Relaxed surfaces of N3Ti3Sc2C2 (I4/mmm)

Miller indices refer to the conventional cell with roughly a = 3.1 Å, c = 21.9 Å. A slab's termination, or an adsorbate's site, needn't be the most stable one. Unless it was free, the lattice is the bulk crystal's, which may come from another functional.

A (001) slab (2 C, 3 N, 2 Sc and 3 Ti atoms), relaxed in r2SCAN:
10
Lattice="3.0874 0 0 0 3.0874 0 0 0 23.6295" pbc="T T F"
Sc 0 0 7.496
N 1.544 1.544 7.522
C 0 0 9.702
Ti 1.544 1.544 9.689
Ti 0 0 11.815
N 1.544 1.544 11.815
C 0 0 13.927
Ti 1.544 1.544 13.941
Sc 0 0 16.133
N 1.544 1.544 16.108
